Relaxed structures from a DFT study of these cases:
- the reaction In(Me2amd)2* + F* + H(Me2amd)(g) → In(Me2amd)3* + HF(g) (Me2amd = N,N'-dimethylacetamidinate) at a top In atom (originally bonded to 6 F) on InF3(01-12)
- the reaction In(Me2amd)3* → In vacancy + In(Me2amd)3(g) (Me2amd = N,N'-dimethylacetamidinate) at a top In atom (originally bonded to 6 F) on InF3(01-12)
- the reaction In* + 3 F* → In vacancy + InF3(g) at a top In atom (originally bonded to 6 F) on InF3(01-12)
- the reaction In* + 3 F* + 3 H(Me2amd)(g) → In vacancy + In(Me2amd)3(g) + 3 HF(g) (Me2amd = N,N'-dimethylacetamidinate) at a top In atom (originally bonded to 6 F) on InF3(01-12)
- the vacancy left by removing a top In atom (originally bonded to 6 F) and 3 F on InF3(01-12)
- the etch reaction InF3(s) + 3 H(Me2amd)(g) → In(Me2amd)3(g) + 3 HF(g) (Me2amd = N,N'-dimethylacetamidinate) of bulk InF3 (R-3c)
- a top In atom (originally bonded to 6 F) carrying 2 Me2amd (the surface has 2 F fewer; Me2amd = N,N'-dimethylacetamidinate) on InF3(01-12)
- a top In atom (originally bonded to 6 F) carrying 3 Me2amd (the surface has 3 F fewer; Me2amd = N,N'-dimethylacetamidinate) on InF3(01-12)

They can include metastable forms and reference structures, such as a clean host or a free molecule. Learned potentials proposed many of the starting structures, and made any amorphous part.

A slab (C12F69H27In24N6), relaxed in r2SCAN+rVV10 with the first 24 atoms held:
138
Lattice="11.4597 0 0 5.7299 10.2496 0 0 0 30" pbc="T T F"
F 4.925 1.24 6.003
F 10.655 1.24 6.003
F 7.801 6.435 6
F 13.531 6.436 6
F 10.554 8.828 6.565
F 16.284 8.828 6.565
F 7.689 9.105 6.56
F 13.419 9.105 6.56
F 5.389 3.709 6.727
F 11.118 3.709 6.727
F 2.524 3.971 6.723
F 8.254 3.971 6.723
In 0.406 0.037 7.272
In 6.136 0.037 7.272
F 1.966 1.437 7.312
F 7.696 1.437 7.312
In 3.796 2.465 7.317
In 9.526 2.465 7.317
In 6.662 5.218 7.319
In 12.392 5.218 7.319
F 4.825 6.239 7.313
F 10.555 6.239 7.314
In 9 7.645 7.278
In 14.73 7.645 7.277
F 4.692 0.954 8.464
F 10.434 0.977 8.467
F 7.594 6.683 8.482
F 13.315 6.69 8.48
F 15.388 8.341 9.119
F 9.615 8.399 9.113
F 12.5 9.538 9.091
F 6.785 9.608 9.139
F 3.749 3.324 9.219
F 9.47 3.371 9.195
F 6.618 4.294 9.188
F 12.343 4.308 9.188
F 8.738 0.922 10.523
F 11.546 6.748 10.536
F 5.954 1.789 10.597
F 11.74 1.804 10.588
F 5.855 6.727 10.566
F 3.017 0.876 10.659
F 8.801 5.95 10.714
F 14.579 5.877 10.662
In 6.96 0.02 11.03
In 1.199 0.034 11.136
In 4.111 2.559 11.148
In 9.874 2.568 11.086
In 6.972 5.065 11.09
In 12.696 5.105 11.085
In 9.803 7.725 11.072
In 15.532 7.654 11.097
F 13.65 8.466 11.401
F 10.871 9.441 11.533
F 16.573 9.384 11.504
F 7.981 8.562 11.601
F 2.31 3.422 11.681
F 8.097 3.442 11.731
F 5.202 4.209 11.741
F 10.891 4.27 11.672
F 7.077 0.848 12.925
F 10.203 1.67 12.912
F 7.186 5.78 13.048
F 12.997 5.854 12.989
F 4.532 7.046 13.05
F 4.329 1.724 13.071
F 10.106 7.256 13.05
F 1.191 0.58 13.151
F 14.791 9.349 13.57
F 12.087 3.267 14.085
F 3.451 4.067 14.319
F 12.171 8.666 14.544
In 11.376 1.359 14.637
F 6.134 3.572 14.553
In 7.648 0.107 14.759
In 13.087 4.923 14.859
In 15.672 8.015 14.869
In 4.421 2.367 15.019
In 7.07 5.327 15.025
In 10.363 7.752 15.036
F 9.347 9.569 15.052
F 9.163 1.38 15.184
F 11.272 5.888 15.166
F 8.522 6.747 15.21
F 5.639 9.531 15.208
F 2.45 1.527 15.419
F 14.284 6.594 15.386
H 10.171 3.569 15.529
F 5.964 0.981 15.557
F 5.649 6.718 15.613
F 14.42 9.138 16.17
H 4.178 4.896 16.38
N 11.261 2.151 16.637
C 10.362 3.314 16.568
F 13.147 4.381 16.777
F 7.597 4.622 16.799
In 2.765 0.011 16.875
H 9.396 3.105 17.026
H 10.818 4.191 17.025
N 4.451 2.951 17.084
H 12.605 7.802 17.123
N 10.52 7.816 17.199
C 4.516 4.4 17.283
H 5.533 4.731 17.498
H 11.941 6.243 17.58
C 11.81 7.322 17.693
N 8.314 8.255 17.654
C 11.742 1.837 17.819
H 6.822 6.768 17.81
H 6.245 8.44 17.793
C 9.406 7.525 17.867
N 1.135 0.824 18.043
N 4.363 0.863 18.093
C 4.692 2.156 18.109
H 3.835 4.718 18.073
C 7.031 7.781 18.158
H 8.729 5.606 18.405
H 11.951 7.591 18.745
H 11.812 3.671 18.856
C 9.344 6.395 18.852
C 11.311 2.706 18.977
H 10.238 2.888 18.953
H 10.327 5.988 19.061
H 10.122 9.313 19.149
H 11.669 10.139 19.128
C 4.856 0.043 19.191
H 5.721 3.723 19.182
C 5.362 2.714 19.34
H 6.988 7.781 19.254
C 1.463 0.517 19.435
H 7.842 9.892 19.463
H 6.213 2.088 19.609
H 8.868 6.701 19.785
H 2.002 1.327 19.94
H 11.573 2.298 19.945
H 0.575 0.265 20.023
H 4.623 0.472 20.17
H 4.677 2.711 20.191

A slab (C12F69H27In24N6), relaxed in r2SCAN+rVV10 with the first 24 atoms held:
138
Lattice="11.4597 0 0 5.7299 10.2496 0 0 0 30" pbc="T T F"
F 4.925 1.24 6.003
F 10.655 1.24 6.003
F 7.801 6.435 6
F 13.531 6.436 6
F 10.554 8.828 6.565
F 16.284 8.828 6.565
F 7.689 9.105 6.56
F 13.419 9.105 6.56
F 5.389 3.709 6.727
F 11.118 3.709 6.727
F 2.524 3.971 6.723
F 8.254 3.971 6.723
In 0.406 0.037 7.272
In 6.136 0.037 7.272
F 1.966 1.437 7.312
F 7.696 1.437 7.312
In 3.796 2.465 7.317
In 9.526 2.465 7.317
In 6.662 5.218 7.319
In 12.392 5.218 7.319
F 4.825 6.239 7.313
F 10.555 6.239 7.314
In 9 7.645 7.278
In 14.73 7.645 7.277
F 4.664 0.93 8.452
F 10.441 0.991 8.468
F 13.379 6.644 8.505
F 7.555 6.7 8.476
F 6.622 4.207 9.121
F 15.487 8.277 9.111
F 9.612 8.375 9.122
F 12.44 9.469 9.067
F 3.731 3.299 9.241
F 9.466 3.398 9.173
F 12.318 4.357 9.222
F 6.782 9.695 9.191
F 8.661 0.925 10.361
F 8.892 5.902 10.533
F 5.896 1.761 10.58
F 11.738 1.805 10.592
F 5.896 6.709 10.562
F 11.572 6.774 10.622
F 3.057 0.88 10.862
F 14.538 5.89 10.925
In 9.834 2.507 11.029
In 7.065 5.023 10.955
In 12.66 10.248 10.981
In 15.609 7.624 11.107
In 9.775 7.693 11.089
In 1.196 0.076 11.235
In 4.121 2.623 11.21
In 12.626 5.082 11.17
F 13.769 8.512 11.227
F 5.246 4.305 11.648
F 7.952 8.56 11.56
F 16.593 9.342 11.613
F 10.891 9.365 11.58
F 2.275 3.421 11.701
F 8.054 3.363 11.652
F 10.826 4.197 11.68
F 10.034 1.464 12.777
F 7.443 5.861 12.794
F 7.044 0.821 12.854
F 12.675 5.727 13.148
F 9.917 7.174 13.082
F 1.103 0.753 13.229
F 4.457 2.119 13.203
F 4.692 7.071 13.259
F 13.732 8.71 13.674
F 11.262 3.352 14.426
F 7.576 8.176 14.385
In 6.526 6.35 14.519
In 11.022 1.263 14.615
F 2.581 3.649 14.579
F 5.557 4.53 14.618
F 16.463 9.412 14.692
In 7.12 0.052 14.762
F 11.066 9.235 14.767
F 8.874 1.11 15.039
In 9.553 7.756 15.039
In 15.079 7.929 14.992
In 12.478 4.941 15.079
In 4.347 2.778 15.189
F 6.158 1.699 15.468
F 14.1 6.25 15.511
F 11.087 6.461 15.47
F 3.294 1.005 15.612
F 8.283 6.054 15.576
F 5.228 7.031 15.969
F 13.821 9.07 16.223
H 10.441 3.402 16.707
N 11.16 1.438 16.751
F 9.221 8.682 16.805
H 6.591 3.687 16.871
H 9.164 2.213 16.99
F 12.404 4.554 17.01
C 10.205 2.467 17.204
N 4.552 3.393 17.208
H 5.756 5.17 17.337
C 11.248 0.335 17.521
C 5.804 4.089 17.507
N 6.612 9.847 17.53
In 2.93 0.437 17.623
H 6.531 1.021 17.583
H 5.806 7.913 17.851
C 3.561 3.472 18.114
H 7.531 8.075 18.142
H 12.45 9.595 18.128
H 9.186 0.492 18.152
N 2.648 2.534 18.216
H 10.32 2.645 18.274
C 6.573 8.574 18.255
H 15.618 9.137 18.332
C 6.321 0.33 18.401
C 15.82 10.205 18.413
H 6.105 3.918 18.544
N 4.901 0.302 18.636
H 4.211 5.432 18.748
H 12.406 3.557 18.926
C 3.494 4.666 19.029
H 13.95 5.087 18.952
H 12.429 1.814 19.21
C 1.584 2.713 19.192
H 6.883 0.689 19.271
H 6.383 8.708 19.323
H 10.334 0.154 19.462
N 8.797 10.091 19.814
C 10.118 10.197 19.803
H 3.663 4.385 20.072
H 1.978 2.853 20.204
H 11.761 9.225 20.756
H 7.003 10.169 20.843
C 8.049 9.921 21.031
C 10.98 9.945 21.005
H 5.75 0.615 21.32
H 8.071 8.89 21.409
H 2.655 0.333 21.841
H 10.406 9.558 21.843

A slab (C12F69H27In24N6), relaxed in r2SCAN+rVV10 with the first 24 atoms held:
138
Lattice="11.4597 0 0 5.7299 10.2496 0 0 0 30" pbc="T T F"
F 4.925 1.24 6.003
F 10.655 1.24 6.003
F 7.801 6.435 6
F 13.531 6.436 6
F 10.554 8.828 6.565
F 16.284 8.828 6.565
F 7.689 9.105 6.56
F 13.419 9.105 6.56
F 5.389 3.709 6.727
F 11.118 3.709 6.727
F 2.524 3.971 6.723
F 8.254 3.971 6.723
In 0.406 0.037 7.272
In 6.136 0.037 7.272
F 1.966 1.437 7.312
F 7.696 1.437 7.312
In 3.796 2.465 7.317
In 9.526 2.465 7.317
In 6.662 5.218 7.319
In 12.392 5.218 7.319
F 4.825 6.239 7.313
F 10.555 6.239 7.314
In 9 7.645 7.278
In 14.73 7.645 7.277
F 4.691 0.954 8.462
F 10.423 0.964 8.457
F 7.605 6.673 8.483
F 13.319 6.686 8.49
F 15.429 8.325 9.108
F 12.468 9.473 9.054
F 6.777 9.59 9.128
F 3.743 3.347 9.208
F 9.477 3.384 9.185
F 6.617 4.338 9.228
F 12.333 4.317 9.19
F 9.609 8.33 9.165
F 8.727 0.916 10.427
F 11.74 1.82 10.51
F 3.012 0.883 10.589
F 5.94 1.784 10.567
F 5.877 6.712 10.606
F 11.502 6.745 10.642
F 14.574 5.859 10.688
F 8.78 5.968 10.842
In 6.956 0.006 10.952
In 1.188 0.06 11.103
In 9.866 2.539 11.059
In 4.097 2.558 11.118
In 12.682 5.098 11.087
In 15.538 7.646 11.087
In 6.966 5.054 11.176
In 9.777 7.746 11.185
F 13.63 8.429 11.256
F 16.586 9.367 11.515
F 7.944 8.592 11.621
F 10.884 9.452 11.557
F 2.303 3.425 11.699
F 8.095 3.404 11.719
F 10.892 4.227 11.674
F 5.202 4.174 11.795
F 7.2 0.853 12.803
F 10.257 1.549 12.823
F 4.283 1.715 13.027
F 12.923 5.847 13.008
F 4.589 6.914 12.991
F 1.307 0.756 13.052
F 7.272 5.639 13.216
F 9.927 7.444 13.248
F 14.666 9.104 13.435
F 11.827 3.36 14.205
F 3.331 4.006 14.435
In 7.684 0.025 14.617
In 11.428 1.345 14.577
F 12.132 8.617 14.592
F 5.975 3.626 14.795
In 15.701 7.908 14.772
F 5.606 9.465 14.758
In 12.982 4.956 14.88
F 9.12 1.388 15.049
In 4.332 2.291 14.993
F 5.934 0.915 15.19
In 7.105 5.303 15.216
F 11.174 5.937 15.29
In 10.298 7.828 15.271
F 2.276 1.603 15.356
F 14.273 6.561 15.359
F 9.212 9.595 15.386
F 8.463 6.82 15.603
F 5.588 6.633 15.696
F 14.54 9.148 16.065
H 10.471 3.635 16.186
H 12.793 7.594 16.603
N 11.176 1.736 16.706
F 13.092 4.398 16.788
H 9.278 2.665 17.04
C 10.339 2.907 16.981
F 7.5 4.486 16.963
In 2.629 0.312 17.085
N 4.379 1.872 17.155
H 6.487 2.315 17.357
N 10.91 8.073 17.368
N 6.312 9.994 17.449
H 6.024 0.596 17.469
C 11.112 0.7 17.526
C 12.241 7.47 17.526
H 6.756 7.963 17.598
H 5.029 8.324 17.642
C 5.733 1.614 17.722
H 12.204 6.398 17.739
H 10.652 3.395 17.908
H 3.537 4.761 17.883
H 9.063 0.396 18.009
C 3.642 2.685 18.027
C 6.014 8.667 17.972
H 5.196 4.162 18.143
H 12.819 7.977 18.304
N 2.54 2.158 18.425
C 4.152 4.029 18.421
C 9.998 0.607 18.535
C 10.247 8.351 18.484
N 9.166 9.13 18.524
H 5.687 1.687 18.814
H 12.712 3.767 18.774
H 9.872 1.56 19.048
H 6.028 8.618 19.067
C 1.623 2.876 19.284
H 15.901 10.074 19.268
H 12.244 2.224 19.526
H 4.022 4.213 19.49
H 11.331 6.87 19.617
H 7.738 10.092 19.703
C 10.759 7.777 19.786
C 8.548 9.373 19.824
H 2.111 3.167 20.22
H 8.112 8.468 20.26
H 11.409 8.496 20.294
H 9.938 7.548 20.459
H 9.25 9.799 20.549

A slab (C12F69H27In24N6), relaxed in r2SCAN+rVV10 with the first 24 atoms held:
138
Lattice="11.4597 0 0 5.7299 10.2496 0 0 0 30" pbc="T T F"
F 4.925 1.24 6.003
F 10.655 1.24 6.003
F 7.801 6.435 6
F 13.531 6.436 6
F 10.554 8.828 6.565
F 16.284 8.828 6.565
F 7.689 9.105 6.56
F 13.419 9.105 6.56
F 5.389 3.709 6.727
F 11.118 3.709 6.727
F 2.524 3.971 6.723
F 8.254 3.971 6.723
In 0.406 0.037 7.272
In 6.136 0.037 7.272
F 1.966 1.437 7.312
F 7.696 1.437 7.312
In 3.796 2.465 7.317
In 9.526 2.465 7.317
In 6.662 5.218 7.319
In 12.392 5.218 7.319
F 4.825 6.239 7.313
F 10.555 6.239 7.314
In 9 7.645 7.278
In 14.73 7.645 7.277
F 4.675 0.938 8.457
F 10.433 0.983 8.469
F 13.369 6.645 8.502
F 7.534 6.716 8.472
F 6.598 4.233 9.137
F 9.607 8.389 9.112
F 12.501 9.51 9.075
F 3.76 3.318 9.231
F 9.468 3.394 9.167
F 12.363 4.315 9.194
F 15.447 8.259 9.152
F 6.773 9.654 9.17
F 8.744 0.878 10.479
F 8.878 5.915 10.516
F 11.564 6.767 10.519
F 5.931 1.759 10.589
F 11.769 1.792 10.572
F 5.896 6.723 10.672
F 3.057 0.89 10.789
F 14.631 5.886 10.842
In 9.889 2.538 11.024
In 7.066 5.023 10.976
In 12.692 10.246 11.011
In 12.689 5.123 11.097
In 9.796 7.69 11.077
In 1.22 0.046 11.19
In 4.137 2.61 11.184
In 15.597 7.656 11.18
F 13.708 8.452 11.347
F 7.961 8.537 11.545
F 10.89 9.389 11.525
F 8.076 3.34 11.608
F 10.87 4.263 11.604
F 16.587 9.376 11.623
F 2.309 3.447 11.677
F 5.285 4.249 11.731
F 10.148 1.638 12.844
F 7.548 5.728 12.837
F 7.011 0.788 12.906
F 12.868 5.957 12.974
F 9.981 7.251 13.071
F 1.137 0.652 13.186
F 4.408 1.988 13.169
F 4.947 7.147 13.413
F 14.483 9.135 13.653
F 11.91 3.421 14.045
F 3.249 4.287 14.301
F 7.696 8 14.494
In 11.259 1.492 14.603
In 6.706 6.184 14.611
In 7.378 0.078 14.802
F 5.881 4.314 14.872
In 12.866 5.091 14.878
F 11.766 8.77 14.861
F 9.045 1.249 15.064
In 4.368 2.739 15.085
In 9.786 7.732 15.08
In 15.523 8.197 15.124
F 11.085 6.081 15.171
F 9.396 9.819 15.154
F 2.381 1.806 15.35
F 5.495 9.713 15.308
H 9.828 3.592 15.369
F 14.143 6.715 15.408
F 6.035 1.48 15.51
F 8.423 5.894 15.682
F 5.457 7.002 16.071
F 14.17 9.255 16.333
C 10.031 3.4 16.419
N 11.036 2.334 16.562
H 4.008 5.224 16.622
In 2.593 0.273 16.792
H 10.384 4.34 16.838
F 12.933 4.54 16.793
H 9.077 3.118 16.873
N 4.262 3.236 17.17
H 12.052 7.504 17.159
N 9.987 7.766 17.242
C 4.27 4.652 17.502
C 11.58 2.157 17.747
H 11.214 6.063 17.682
N 7.893 8.595 17.698
H 5.261 4.98 17.838
C 11.21 7.151 17.755
H 11.378 9.672 17.849
N 4.342 1.041 17.852
N 1.095 1.275 18.004
C 8.885 7.747 17.973
H 5.896 9.124 17.951
C 4.514 2.34 18.1
H 6.214 7.411 18.205
H 3.52 4.89 18.261
C 6.61 8.414 18.364
C 5.189 0.099 18.568
H 11.533 4.01 18.749
H 9.991 3.153 18.807
H 7.886 6.101 18.848
H 11.389 7.444 18.795
C 11.069 3.027 18.87
H 5.995 0.601 19.103
C 8.712 6.77 19.102
H 9.601 6.167 19.254
H 10.359 9.733 19.286
H 2.301 0.358 19.447
C 1.534 1.132 19.39
H 6.022 3.166 19.402
H 6.674 8.595 19.444
C 4.989 2.81 19.453
H 1.981 2.049 19.791
H 4.381 3.655 19.775
H 11.316 2.645 19.853
H 8.445 7.271 20.035
H 0.725 0.82 20.058
H 4.921 2.025 20.2
